Relaxed structures from a DFT study of these cases:
- an O vacancy with added 2 F near the interface of monoclinic HfO2(001) on amorphous SiO2
- an O vacancy near the interface of monoclinic HfO2(001) on amorphous SiO2

They can include metastable forms and reference structures, such as a clean host or a free molecule. Learned potentials proposed many of the starting structures, and made any amorphous part.

A periodic cell (FHf50O178Si39, net moment 1 μB), relaxed in r2SCAN:
268
Lattice="11.4649 0 0 0.1224 11.5557 0 0 0 26.6217" pbc="T T T"
O 10.477 1.794 0.117
O 0.474 4.056 0.076
O 2.866 8.62 0.102
O 7.905 8.81 0.115
O 3.426 11.303 0.089
O 1.14 6.716 0.201
O 6.142 4.146 0.313
O 2.759 2.277 0.507
O 9.606 5.3 0.523
O 0.573 9.29 0.513
O 7.443 0.22 0.638
Hf 5.663 11.389 0.691
O 5.43 6.988 0.774
Hf 3.519 6.761 0.974
Hf 9.973 9.001 0.973
Hf 0.762 2.217 1.232
Hf 7.745 4.476 1.257
Hf 9.106 0.771 1.415
Hf 4.709 3.175 1.385
Hf 0.105 5.572 1.588
Hf 2.386 10.081 1.554
Hf 6.798 7.971 1.687
O 1.169 0.295 1.779
O 8.291 2.67 1.818
O 3.59 4.875 1.761
O 5.824 9.709 1.891
O 10.605 7.34 2.006
O 5.455 1.432 2.368
O 10.11 10.673 2.4
O 7.725 6.151 2.477
O 0.892 3.758 2.554
O 3.267 8.339 2.579
O 8.589 8.656 2.731
O 10.796 1.732 2.751
O 6.273 4.005 2.835
O 1.66 6.258 2.823
O 3.834 10.953 2.786
O 3.521 2.835 3.234
O 10.3 5.101 3.234
O 8.126 0.547 3.301
O 1.226 9.721 3.28
O 5.866 7.567 3.511
Hf 7.12 2.28 3.699
Hf 2.598 4.6 3.706
Hf 9.469 6.958 3.718
Hf 0.315 11.542 3.662
Hf 4.812 9.337 3.758
Hf 3.951 1.039 4.036
Hf 1.751 7.918 4.139
Hf 8.645 10.287 4.105
Hf 10.837 3.34 4.164
Hf 6.294 5.673 4.185
O 1.913 0.775 4.416
O 8.831 3.03 4.513
O 4.297 5.375 4.488
O 6.63 10.021 4.463
O 11.204 7.542 4.571
O 5.842 1.301 5.044
O 1.288 3.622 5.112
O 8.198 5.915 5.127
O 10.526 10.538 5.052
O 3.625 8.234 5.17
O 11.125 1.456 5.347
O 6.576 3.767 5.4
O 2.039 6.065 5.43
O 8.925 8.373 5.385
O 4.348 10.71 5.359
O 3.571 2.032 5.915
O 1.339 8.956 5.932
O 8.257 11.279 5.941
O 10.476 4.369 5.972
O 5.933 6.572 6.069
Hf 1.567 1.724 6.296
Hf 6.256 10.945 6.308
Hf 8.456 4.043 6.359
Hf 3.903 6.34 6.393
Hf 10.828 8.602 6.353
Hf 9.881 0.403 6.717
Hf 5.291 2.736 6.729
Hf 0.75 5.05 6.802
Hf 7.676 7.331 6.801
Hf 3.084 9.636 6.755
O 2.111 11.429 7.047
O 8.94 2.221 7.137
O 6.687 9.106 7.11
O 4.34 4.519 7.158
O 11.292 6.843 7.249
O 6.185 1.034 7.667
O 1.629 3.338 7.727
O 10.856 10.261 7.651
O 8.55 5.638 7.782
O 3.979 7.939 7.78
O 4.756 10.505 7.945
O 0.074 1.28 7.957
O 6.99 3.614 8.011
O 9.325 8.177 8.049
O 2.42 5.902 8.067
O 8.806 0.07 8.535
O 1.984 9.283 8.525
O 4.252 2.418 8.556
O 11.129 4.696 8.638
O 6.64 7.018 8.701
Hf 7.889 1.862 8.916
Hf 1.062 11.099 8.883
Hf 3.295 4.194 9.001
Hf 5.637 8.79 8.957
Hf 10.202 6.5 9.088
Hf 4.679 0.584 9.296
Hf 0.136 2.882 9.385
Hf 9.353 9.817 9.366
Hf 7.071 5.19 9.45
Hf 2.465 7.541 9.476
O 2.682 0.237 9.674
O 7.365 9.519 9.735
O 9.61 2.441 9.874
O 5.065 4.878 9.887
O 0.498 7.089 9.94
O 11.237 10.102 10.211
O 6.568 0.823 10.261
O 1.996 3.159 10.326
O 8.934 5.362 10.41
O 4.402 7.716 10.41
O 0.434 0.973 10.542
O 5.109 10.215 10.528
O 7.306 3.281 10.553
O 2.797 5.582 10.678
O 9.653 7.893 10.76
O 4.295 1.606 11.085
O 2.081 8.816 11.136
O 8.946 10.928 11.147
O 11.226 3.861 11.281
Hf 2.287 1.191 11.535
Hf 9.19 3.625 11.605
O 6.684 6.103 11.557
Hf 7.03 10.446 11.609
Hf 4.675 5.899 11.667
Hf 11.545 8.229 11.735
Hf 6.111 2.174 11.808
Hf 10.736 11.508 11.829
Hf 3.83 9.446 11.92
Hf 1.525 4.568 12.079
Hf 8.364 7.024 12.423
O 7.492 8.752 12.393
O 3.013 11.13 12.36
O 4.982 3.831 12.52
O 1.418 6.856 12.612
O 10.988 9.819 12.729
O 9.636 1.643 12.76
O 7.203 0.638 12.873
O 2.519 2.858 12.871
O 3.976 7.685 13.019
O 0.686 0.654 13.128
O 7.599 3.041 13.066
O 9.294 4.951 13.118
O 5.434 10.469 13.115
O 10.425 7.08 13.225
O 3.247 5.372 13.324
O 4.793 1.553 13.614
Si 8.259 1.666 13.626
Si 3.982 3.043 13.563
Si 2.681 6.872 13.626
O 0.416 4.763 13.692
Si 10.538 5.586 13.973
Si 5.036 0.011 14.274
O 1.598 9.836 14.273
O 7.948 6.973 14.431
Si 0.836 11.308 14.463
O 3.871 3.41 15.089
O 2.27 7.421 15.096
O 3.925 11.066 15.143
O 10.79 11.064 15.054
O 8.274 1.592 15.243
O 6.181 0.178 15.397
O 8.981 9.152 15.497
O 10.333 5.44 15.573
Si 1.592 8.825 15.557
O 1.516 0.45 15.699
Si 8.167 7.774 15.799
O 11.505 8.677 15.967
Si 10.347 9.823 16.009
Si 6.969 1.319 16.21
O 6.102 2.692 16.355
Si 4.72 3.545 16.445
O 6.715 8.268 16.399
Si 2.874 11.163 16.352
O 4.884 5.124 16.663
O 2.385 9.643 16.717
O 8.915 6.946 17.012
Si 10.178 5.913 17.109
O 4.634 7.572 17.421
O 10.172 10.372 17.506
O 3.293 0.412 17.618
O 3.745 3.028 17.596
O 0.088 6.627 17.598
O 7.323 0.75 17.679
Si 4.219 6.076 17.804
Si 5.913 8.6 17.833
F 4.971 9.898 17.765
O 2.611 5.95 17.984
O 7.312 9.648 18.147
O 9.98 4.714 18.231
Si 3.206 1.792 18.443
Si 1.23 6.365 18.716
Si 7.387 11.139 18.822
O 1.689 2.096 18.853
Si 10.301 10.719 19.068
O 11.155 0.422 19.248
O 4.927 5.613 19.187
O 6.252 7.879 19.289
O 1.449 7.703 19.591
O 8.813 11.117 19.606
O 4.18 1.679 19.703
Si 10.704 4.409 19.692
O 0.662 5.192 19.684
O 6.142 11.31 19.844
Si 0.56 1.605 19.893
O 10.932 9.463 19.872
Si 5.977 6.486 20.045
O 11.018 2.861 20.07
O 7.327 5.632 20.289
Si 0.882 8.925 20.464
O 1.99 10.118 20.454
Si 4.999 0.708 20.679
O 9.751 4.94 20.892
O 1.338 1.024 21.222
O 6.009 1.644 21.518
Si 8.275 5.12 21.501
O 5.286 6.759 21.488
Si 2.337 11.235 21.589
O 3.956 11.505 21.557
O 5.151 4.106 21.962
O 0.653 8.486 22.015
O 7.71 3.692 22.096
Si 6.263 2.989 22.357
Si 4.958 5.607 22.563
O 8.261 6.266 22.671
O 1.805 10.605 23.017
O 3.484 5.735 23.143
Si 0.811 9.335 23.385
O 5.983 5.748 23.812
O 6.061 2.478 23.896
O 10.828 9.816 23.907
Si 7.337 6.586 23.98
O 10.091 0.667 24.332
O 6.998 8.13 24.282
O 11.164 2.961 24.434
O 1.687 4.585 24.418
O 8.296 10.312 24.471
O 3.534 1.406 24.588
Si 3.186 5.114 24.611
O 1.353 8.396 24.589
O 10.693 5.49 24.76
Si 9.815 10.71 24.78
Si 4.816 2.402 24.906
O 4.139 3.856 24.996
Si 0.282 4.322 25.085
Si 11.058 1.574 25.209
O 8.116 6.009 25.285
Si 7.246 9.381 25.296
O 1.108 1.049 25.649
O 3.416 6.191 25.734
O 5.937 10.21 25.711
Si 9.653 6.207 25.765
Si 2.74 1.072 25.968
O 10.109 7.719 25.99
Si 1.368 8.198 26.189
O 5.223 1.801 26.376
O 9.965 10.72 26.401

A periodic cell (FHf50O178Si39, charge +1), relaxed in r2SCAN:
268
Lattice="11.4649 0 0 0.1224 11.5557 0 0 0 26.6217" pbc="T T T"
O 10.512 1.846 0.11
O 0.549 4.08 0.059
O 2.884 8.638 0.074
O 7.951 8.842 0.123
O 3.467 11.319 0.088
O 6.15 4.157 0.294
O 1.221 6.701 0.267
O 2.795 2.286 0.511
O 9.645 5.286 0.537
O 0.591 9.284 0.506
O 7.465 0.271 0.629
Hf 5.684 11.41 0.683
O 5.479 6.986 0.754
Hf 3.56 6.774 0.952
Hf 10.001 9.004 0.989
Hf 0.795 2.226 1.222
Hf 7.762 4.491 1.242
Hf 9.156 0.784 1.407
Hf 4.715 3.186 1.389
Hf 2.411 10.088 1.541
Hf 0.131 5.56 1.602
Hf 6.831 7.987 1.681
O 1.193 0.3 1.771
O 8.306 2.683 1.799
O 3.61 4.898 1.757
O 5.847 9.722 1.873
O 10.636 7.343 2.013
O 5.473 1.437 2.358
O 10.138 10.679 2.415
O 7.753 6.158 2.47
O 0.914 3.758 2.555
O 3.291 8.339 2.558
O 10.816 1.736 2.741
O 8.616 8.663 2.728
O 6.295 4.017 2.82
O 3.855 10.957 2.78
O 1.664 6.253 2.859
O 3.547 2.846 3.229
O 10.324 5.105 3.246
O 8.151 0.557 3.287
O 1.255 9.727 3.273
O 5.891 7.577 3.495
Hf 7.145 2.288 3.687
Hf 2.622 4.612 3.712
Hf 9.497 6.964 3.718
Hf 4.837 9.345 3.747
Hf 0.342 11.547 3.657
Hf 3.974 1.046 4.03
Hf 1.774 7.924 4.135
Hf 8.671 10.299 4.101
Hf 10.861 3.342 4.162
Hf 6.321 5.683 4.175
O 1.939 0.787 4.409
O 6.653 10.035 4.45
O 8.854 3.035 4.506
O 4.324 5.388 4.481
O 11.229 7.556 4.573
O 5.868 1.311 5.035
O 1.312 3.632 5.11
O 8.224 5.924 5.125
O 10.554 10.545 5.056
O 3.652 8.246 5.16
O 11.152 1.465 5.34
O 6.601 3.779 5.388
O 2.069 6.074 5.436
O 8.947 8.384 5.375
O 4.373 10.722 5.352
O 3.598 2.044 5.907
O 1.368 8.966 5.936
O 8.283 11.291 5.936
O 10.5 4.374 5.972
O 5.961 6.585 6.059
Hf 1.594 1.738 6.288
Hf 10.85 8.623 6.344
Hf 6.281 10.958 6.297
Hf 8.48 4.057 6.351
Hf 3.933 6.354 6.384
Hf 9.906 0.419 6.713
Hf 5.321 2.746 6.716
Hf 3.113 9.652 6.746
Hf 0.775 5.061 6.792
Hf 7.703 7.344 6.79
O 2.137 11.442 7.042
O 8.966 2.236 7.132
O 4.367 4.53 7.146
O 6.705 9.115 7.095
O 11.317 6.856 7.238
O 6.215 1.046 7.662
O 1.655 3.353 7.721
O 10.885 10.278 7.656
O 8.579 5.65 7.783
O 4.006 7.954 7.774
O 0.102 1.297 7.949
O 4.782 10.52 7.939
O 7.014 3.628 8.002
O 9.351 8.199 8.025
O 2.45 5.917 8.06
O 8.84 0.095 8.533
O 4.279 2.428 8.544
O 2.02 9.303 8.533
O 11.158 4.714 8.64
O 6.67 7.036 8.698
Hf 7.913 1.878 8.909
Hf 5.669 8.808 8.946
Hf 1.091 11.121 8.876
Hf 3.325 4.202 8.98
Hf 10.236 6.522 9.063
Hf 4.709 0.599 9.287
Hf 0.161 2.895 9.375
Hf 7.095 5.204 9.444
Hf 9.389 9.834 9.352
Hf 2.502 7.547 9.452
O 2.711 0.259 9.667
O 7.393 9.569 9.702
O 9.636 2.46 9.872
O 5.088 4.88 9.877
O 0.53 7.118 9.924
O 11.276 10.122 10.217
O 6.593 0.843 10.263
O 2.028 3.168 10.314
O 8.962 5.415 10.434
O 4.427 7.734 10.405
O 0.46 0.994 10.534
O 7.335 3.299 10.548
O 5.142 10.233 10.522
O 2.826 5.596 10.66
O 9.678 7.954 10.701
O 4.322 1.627 11.079
O 2.121 8.838 11.14
O 8.976 10.953 11.142
O 11.261 3.861 11.283
Hf 2.318 1.216 11.523
O 6.703 6.091 11.517
Hf 9.22 3.633 11.607
Hf 7.057 10.488 11.592
Hf 4.705 5.903 11.658
Hf 0.108 8.289 11.695
Hf 6.132 2.208 11.812
Hf 10.754 11.553 11.831
Hf 3.891 9.45 11.919
Hf 1.571 4.576 12.036
Hf 8.418 7.018 12.297
O 7.48 8.736 12.289
O 3.062 11.14 12.343
O 5 3.843 12.549
O 1.474 6.931 12.582
O 11.004 9.86 12.726
O 9.652 1.666 12.79
O 7.218 0.678 12.876
O 2.536 2.884 12.861
O 4.036 7.691 13.018
O 0.739 0.69 13.105
O 7.622 3.081 13.057
O 9.362 4.954 13.108
O 10.479 7.1 13.105
O 5.465 10.492 13.114
O 3.266 5.391 13.303
O 4.758 1.559 13.627
Si 8.264 1.709 13.649
Si 3.985 3.065 13.593
Si 2.727 6.894 13.616
O 0.494 4.859 13.659
Si 10.59 5.649 13.926
O 1.639 9.886 14.242
Si 5.033 0.023 14.286
O 8.069 6.991 14.279
Si 0.884 11.357 14.45
O 10.832 11.128 15.031
O 3.835 3.439 15.116
O 2.301 7.448 15.075
O 3.966 10.981 15.171
O 8.241 1.675 15.268
O 8.886 9.286 15.311
O 6.172 0.251 15.391
O 10.424 5.544 15.528
Si 1.561 8.834 15.493
Si 8.199 7.828 15.638
O 1.585 0.494 15.678
O 11.441 8.647 15.727
Si 10.308 9.82 15.853
Si 6.925 1.398 16.23
O 6.743 7.933 16.306
O 6.039 2.759 16.396
Si 2.882 11.138 16.35
Si 4.625 3.568 16.516
O 4.759 5.162 16.735
O 2.304 9.641 16.702
O 9.095 7.212 16.864
Si 10.27 6.125 17.027
O 10.184 10.194 17.401
O 0.2 6.774 17.542
O 3.358 0.31 17.646
O 3.66 2.943 17.637
O 4.592 7.726 17.613
O 7.251 0.796 17.691
Si 6.105 8.331 17.728
O 6.354 9.915 17.842
Si 4.214 6.166 17.895
O 2.632 6.038 18.102
O 9.893 5.034 18.187
Si 3.107 1.687 18.482
Si 7.091 11.08 18.689
O 1.534 1.847 18.769
Si 1.231 6.482 18.753
Si 10.107 10.611 18.943
O 10.729 0.475 19.078
O 6.699 7.669 19.102
O 5.003 5.664 19.213
O 8.53 10.671 19.328
O 10.781 2.973 19.558
Si 10.627 4.569 19.577
O 0.617 5.279 19.644
Si 0.208 1.637 19.684
O 1.414 7.804 19.651
O 3.966 1.632 19.828
O 10.916 9.562 19.872
O 6.035 11.376 19.862
Si 6.178 6.429 20.009
O 7.42 5.456 20.304
Si 0.834 9.026 20.518
O 2.003 10.178 20.603
Si 4.958 0.763 20.746
O 9.833 4.939 20.938
O 0.604 1.287 21.205
O 5.512 6.812 21.445
O 6.001 1.744 21.474
Si 8.36 5.066 21.562
O 4.111 11.474 21.748
Si 3.003 10.316 21.896
O 5.256 4.19 21.964
O 0.551 8.545 22.048
F 3.808 8.958 21.99
O 7.805 3.657 22.195
Si 6.313 3.03 22.374
Si 5.057 5.702 22.53
O 8.314 6.251 22.692
O 3.565 5.823 23.082
O 2.039 10.353 23.22
Si 0.841 9.254 23.474
O 6.013 5.821 23.836
O 6.081 2.484 23.894
Si 7.394 6.608 23.994
O 10.945 9.886 24.045
O 7.091 8.162 24.279
O 10.102 0.724 24.357
O 11.258 2.994 24.415
O 1.721 4.704 24.366
Si 3.238 5.181 24.538
O 8.364 10.343 24.485
O 3.561 1.424 24.593
O 1.28 8.188 24.61
O 10.719 5.501 24.77
Si 9.865 10.771 24.826
Si 4.83 2.437 24.892
O 4.148 3.891 24.931
Si 0.349 4.364 25.069
Si 11.103 1.623 25.2
O 8.143 6.017 25.316
Si 7.308 9.41 25.295
O 1.136 1.063 25.664
O 3.471 6.224 25.702
O 5.996 10.239 25.703
Si 9.685 6.202 25.784
Si 2.768 1.084 25.966
O 10.142 7.71 26.023
Si 1.384 8.167 26.209
O 5.245 1.843 26.371
O 9.979 10.777 26.456

A periodic cell (FHf50O178Si39, net moment 1 μB), relaxed in r2SCAN:
268
Lattice="11.4649 0 0 0.1224 11.5557 0 0 0 26.6217" pbc="T T T"
O 10.476 1.825 0.122
O 0.518 4.051 0.066
O 2.855 8.607 0.075
O 7.923 8.822 0.13
O 3.428 11.289 0.092
O 6.122 4.139 0.312
O 1.186 6.668 0.273
O 2.759 2.262 0.512
O 9.614 5.263 0.541
O 0.566 9.254 0.517
O 7.441 0.234 0.636
O 5.463 6.984 0.74
Hf 5.667 11.39 0.684
Hf 3.553 6.749 0.939
Hf 9.974 8.985 0.997
Hf 0.764 2.199 1.234
Hf 7.729 4.465 1.255
Hf 9.113 0.763 1.419
Hf 4.696 3.164 1.389
Hf 2.384 10.061 1.546
Hf 0.103 5.536 1.611
Hf 6.802 7.969 1.691
O 1.164 0.274 1.777
O 8.285 2.663 1.823
O 3.587 4.88 1.763
O 5.818 9.703 1.882
O 10.604 7.317 2.017
O 5.444 1.417 2.362
O 10.107 10.657 2.421
O 7.722 6.138 2.478
O 0.885 3.733 2.561
O 3.261 8.313 2.56
O 8.59 8.641 2.737
O 10.792 1.711 2.754
O 6.266 3.993 2.834
O 3.821 10.933 2.789
O 1.625 6.225 2.873
O 3.514 2.823 3.23
O 8.12 0.532 3.299
O 10.292 5.08 3.254
O 1.224 9.701 3.275
O 5.856 7.551 3.499
Hf 7.12 2.268 3.697
Hf 2.595 4.589 3.718
Hf 9.468 6.94 3.726
Hf 0.315 11.522 3.665
Hf 4.806 9.324 3.752
Hf 3.947 1.026 4.033
Hf 1.746 7.9 4.139
Hf 8.643 10.275 4.111
Hf 10.833 3.319 4.172
Hf 6.292 5.66 4.185
O 1.911 0.762 4.416
O 8.828 3.008 4.522
O 4.296 5.36 4.491
O 6.625 10.007 4.457
O 11.199 7.53 4.579
O 5.839 1.287 5.04
O 1.284 3.61 5.116
O 8.196 5.9 5.133
O 10.525 10.523 5.061
O 3.622 8.222 5.163
O 11.126 1.441 5.351
O 6.575 3.755 5.399
O 2.042 6.051 5.445
O 8.92 8.36 5.383
O 4.346 10.698 5.356
O 3.57 2.023 5.909
O 1.337 8.947 5.931
O 8.254 11.266 5.944
O 10.473 4.352 5.98
O 5.932 6.563 6.065
Hf 1.567 1.712 6.297
Hf 6.252 10.932 6.305
Hf 8.452 4.03 6.364
Hf 3.904 6.328 6.395
Hf 10.824 8.597 6.352
Hf 9.879 0.392 6.724
Hf 5.292 2.721 6.725
Hf 0.749 5.037 6.803
Hf 7.676 7.319 6.8
Hf 3.082 9.625 6.751
O 2.115 11.42 7.049
O 8.942 2.21 7.141
O 6.679 9.09 7.1
O 4.343 4.506 7.156
O 11.293 6.832 7.247
O 6.187 1.021 7.666
O 1.627 3.326 7.726
O 10.857 10.251 7.659
O 8.553 5.625 7.79
O 3.979 7.93 7.776
O 4.755 10.495 7.944
O 0.076 1.267 7.959
O 6.989 3.601 8.011
O 9.324 8.171 8.034
O 2.424 5.89 8.067
O 8.811 0.066 8.538
O 4.247 2.4 8.547
O 1.984 9.273 8.519
O 11.131 4.687 8.643
O 6.642 7.009 8.701
Hf 7.887 1.85 8.919
Hf 1.067 11.09 8.886
Hf 3.297 4.179 8.994
Hf 5.642 8.783 8.954
Hf 10.209 6.496 9.076
Hf 4.682 0.573 9.296
Hf 0.137 2.869 9.385
Hf 9.359 9.805 9.364
Hf 7.069 5.179 9.455
Hf 2.476 7.532 9.467
O 2.686 0.224 9.681
O 7.364 9.537 9.711
O 9.611 2.428 9.877
O 5.064 4.851 9.883
O 0.508 7.082 9.931
O 11.243 10.101 10.218
O 6.565 0.818 10.266
O 1.999 3.147 10.32
O 8.937 5.382 10.438
O 4.408 7.704 10.403
O 0.436 0.966 10.547
O 5.111 10.208 10.528
O 7.309 3.27 10.555
O 2.804 5.573 10.667
O 9.663 7.919 10.709
O 4.294 1.606 11.082
O 2.094 8.825 11.121
O 8.947 10.924 11.15
O 11.231 3.842 11.279
Hf 2.291 1.187 11.538
O 6.678 6.069 11.52
Hf 9.194 3.603 11.612
Hf 7.032 10.439 11.607
Hf 4.676 5.886 11.658
Hf 0.097 8.242 11.708
Hf 6.102 2.175 11.815
Hf 10.731 11.51 11.836
Hf 3.837 9.443 11.919
Hf 1.53 4.562 12.059
Hf 8.389 6.993 12.324
O 7.474 8.711 12.322
O 3.024 11.13 12.371
O 4.978 3.817 12.551
O 1.44 6.87 12.592
O 10.988 9.818 12.731
O 9.62 1.633 12.791
O 7.187 0.644 12.884
O 2.508 2.861 12.868
O 3.994 7.677 13.01
O 0.688 0.667 13.13
O 7.586 3.047 13.066
O 9.332 4.904 13.121
O 10.452 7.048 13.12
O 5.441 10.463 13.119
O 3.254 5.365 13.314
O 4.729 1.538 13.632
Si 8.234 1.677 13.647
Si 3.958 3.047 13.591
Si 2.695 6.866 13.608
O 0.45 4.768 13.681
Si 10.567 5.591 13.935
O 8.033 6.917 14.303
O 1.61 9.855 14.255
Si 5.124 11.552 14.278
Si 0.845 11.321 14.462
O 3.809 3.414 15.12
O 2.287 7.416 15.078
O 10.802 11.077 15.063
O 3.939 10.947 15.167
O 8.212 1.644 15.27
O 8.864 9.217 15.312
O 6.128 0.236 15.399
O 10.405 5.502 15.545
Si 1.541 8.796 15.496
Si 8.169 7.764 15.645
O 1.553 0.456 15.692
O 11.424 8.596 15.737
Si 10.28 9.757 15.862
Si 6.892 1.381 16.225
O 6.716 7.895 16.323
Si 2.858 11.099 16.345
O 6.02 2.753 16.397
Si 4.599 3.548 16.515
O 4.713 5.143 16.746
O 2.283 9.603 16.71
O 9.052 7.15 16.887
Si 10.243 6.08 17.039
O 10.132 10.097 17.418
O 3.349 0.271 17.639
O 3.648 2.909 17.643
O 0.162 6.747 17.563
O 4.563 7.708 17.629
O 7.21 0.784 17.692
Si 6.08 8.307 17.737
O 6.332 9.892 17.844
Si 4.18 6.149 17.907
O 2.599 6.034 18.134
O 9.891 4.981 18.207
Si 3.082 1.647 18.465
O 1.502 1.797 18.716
Si 7.055 11.067 18.685
Si 1.197 6.489 18.774
Si 10.067 10.599 18.931
O 10.684 0.472 18.99
O 6.667 7.654 19.119
O 4.976 5.642 19.22
O 8.494 10.677 19.334
Si 0.173 1.601 19.611
O 10.804 2.963 19.645
Si 10.616 4.558 19.612
O 1.375 7.833 19.642
O 0.59 5.299 19.69
O 3.899 1.589 19.839
O 10.874 9.593 19.91
O 5.991 11.356 19.855
Si 6.146 6.409 20.02
O 7.388 5.434 20.311
Si 0.794 9.042 20.529
O 1.946 10.216 20.624
Si 4.92 0.741 20.746
O 9.798 4.924 20.959
O 0.563 1.232 21.177
O 5.966 1.734 21.453
O 5.478 6.79 21.455
Si 8.322 5.047 21.575
O 4.094 11.447 21.766
F 3.757 8.927 21.942
Si 2.973 10.299 21.905
O 5.222 4.17 21.968
O 0.536 8.533 22.053
O 7.768 3.635 22.203
Si 6.274 3.006 22.377
Si 5.023 5.679 22.541
O 8.275 6.235 22.698
O 3.529 5.796 23.084
O 2.026 10.322 23.238
Si 0.817 9.23 23.489
O 5.982 5.798 23.842
O 6.035 2.438 23.884
Si 7.36 6.59 24.007
O 10.921 9.874 24.039
O 7.057 8.142 24.287
O 10.067 0.702 24.366
O 11.223 2.966 24.422
O 1.69 4.666 24.367
Si 3.207 5.151 24.546
O 8.338 10.316 24.492
O 3.512 1.395 24.591
O 1.246 8.161 24.62
O 10.69 5.474 24.776
Si 9.838 10.745 24.838
Si 4.788 2.398 24.894
O 4.122 3.859 24.92
Si 0.319 4.336 25.079
Si 11.066 1.598 25.217
O 8.117 5.994 25.317
Si 7.275 9.391 25.307
O 1.099 1.034 25.67
O 3.449 6.195 25.698
O 5.957 10.213 25.7
Si 9.658 6.18 25.793
Si 2.734 1.056 25.974
O 10.113 7.69 26.025
Si 1.353 8.133 26.224
O 5.203 1.806 26.367
O 9.967 10.749 26.46
